Relaxed structures: Fm-3m ErSb(100) on I4/mcm CuAl2(211)

4 cells of ErSb(100) on 2 of CuAl2(211), with [01-1] along [11-3]; the film is strained by +1.8% and −3.6% in the plane and +0.4% along its normal. The learned potential PET-MAD placed the film on the substrate, for up to three pairs of terminations. DFT then relaxed up to 6 Å on each side of the interface, with the rest of the substrate held and the rest of the film rigid, and the same atoms of each slab alone.

The interface (40 Al, 20 Cu, 16 Er and 16 Sb atoms), relaxed in r2SCAN+rVV10:
92
Lattice="3.5381 7.5546 0 -9.7322 0 0 0 0 35.84" pbc="T T F"
Cu -2.944 7.14 6.897
Cu 1.922 7.14 6.897
Al -8.951 0.107 7.35
Al -4.085 0.107 7.35
Al -4.053 3.017 7.269
Al 0.813 3.017 7.269
Al -6.763 5.007 7.457
Al -1.897 5.007 7.457
Al -6.51 1.858 7.673
Al -1.644 1.858 7.673
Cu -4.327 5.418 7.9
Cu 0.539 5.418 7.9
Cu -5.538 3.693 9.169
Cu -0.672 3.693 9.169
Al -3.153 7.131 9.391
Al 1.713 7.131 9.391
Al -4.322 1.485 9.692
Al 0.544 1.485 9.692
Al -3.124 4.081 9.811
Al 1.742 4.081 9.811
Al -5.64 6.038 10.064
Al -0.774 6.038 10.064
Cu -6.744 1.936 10.297
Cu -1.878 1.936 10.297
Cu -7.948 0.215 11.482
Cu -3.082 0.215 11.482
Al -5.523 3.683 11.697
Al -0.657 3.683 11.697
Al -3.171 5.612 11.989
Al 1.695 5.612 11.989
Al -5.53 0.647 12.095
Al -0.664 0.647 12.095
Al -8.032 2.572 12.418
Al -3.153 2.594 12.428
Cu -5.627 6.029 12.63
Cu -0.745 6.054 12.634
Cu -6.791 4.299 13.844
Cu -1.892 4.352 13.847
Al -7.911 0.194 14.027
Al -3.038 0.251 14.037
Al -5.524 2.133 14.344
Al -0.653 2.153 14.3
Al -4.342 4.739 14.402
Al 0.527 4.786 14.467
Al -1.981 6.732 14.81
Al 2.825 6.657 14.798
Cu -8 2.537 14.951
Cu -3.099 2.626 14.984
Cu -9.135 0.796 16.177
Cu -4.247 0.891 16.235
Al -6.888 4.313 16.39
Al -1.899 4.408 16.403
Al -1.807 1.246 16.625
Al -4.402 6.192 16.657
Al -6.717 1.348 16.819
Al 0.418 6.208 16.833
Al -4.481 3.253 17.002
Al 0.431 3.167 17.064
Cu 2.877 6.599 17.313
Cu -2.016 6.693 17.332
Er -6.897 3.237 19.538
Sb -5.783 0.356 19.605
Er -2.938 1.242 19.577
Sb -0.027 2.227 19.627
Sb -4.002 4.101 19.562
Er -1.126 5.017 19.576
Sb 1.756 6.04 19.576
Er -5.055 7.013 19.628
Er -5.77 0.328 22.648
Sb -2.888 1.276 22.643
Sb -6.87 3.163 22.634
Er -4.003 4.097 22.635
Sb -1.126 5.058 22.642
Er 1.753 5.999 22.647
Er -0.011 2.23 22.652
Sb -5.109 6.935 22.66
Sb -5.766 0.329 25.661
Er -2.889 1.271 25.742
Sb -0.015 2.217 25.661
Er -6.87 3.159 25.742
Sb -3.997 4.106 25.661
Er -1.12 5.048 25.742
Sb 1.754 5.995 25.661
Er -5.101 6.937 25.742
Er -5.767 0.328 28.66
Er -0.017 2.217 28.66
Er -3.998 4.106 28.66
Er 1.752 5.994 28.66
Sb -2.892 1.274 28.942
Sb -6.874 3.162 28.942
Sb -1.123 5.051 28.942
Sb -5.105 6.939 28.942

The strained slab of Fm-3m ErSb(100) alone (16 Er and 16 Sb atoms), relaxed in r2SCAN+rVV10:
32
Lattice="3.5381 7.5546 0 -9.7322 0 0 0 0 23.04" pbc="T T F"
Sb -5.764 0.304 6.804
Sb -0.013 2.193 6.804
Sb -3.995 4.081 6.804
Sb 1.756 5.97 6.804
Er -2.889 1.248 7.066
Er -6.87 3.137 7.066
Er -1.12 5.025 7.066
Er -5.101 6.914 7.066
Er -5.762 0.301 9.944
Er -0.012 2.19 9.944
Er -3.994 4.078 9.944
Er 1.757 5.967 9.944
Sb -2.888 1.245 10.048
Sb -6.869 3.134 10.048
Sb -1.119 5.023 10.048
Sb -5.1 6.911 10.048
Sb -5.763 0.298 13.026
Sb -0.012 2.186 13.026
Sb -3.994 4.075 13.026
Sb 1.757 5.963 13.026
Er -2.885 1.239 13.107
Er -6.867 3.128 13.107
Er -1.116 5.017 13.107
Er -5.098 6.905 13.107
Er -5.764 0.297 16.025
Er -0.014 2.186 16.025
Er -3.995 4.074 16.025
Er 1.755 5.963 16.025
Sb -2.889 1.242 16.308
Sb -6.87 3.131 16.308
Sb -1.12 5.02 16.308
Sb -5.101 6.908 16.308
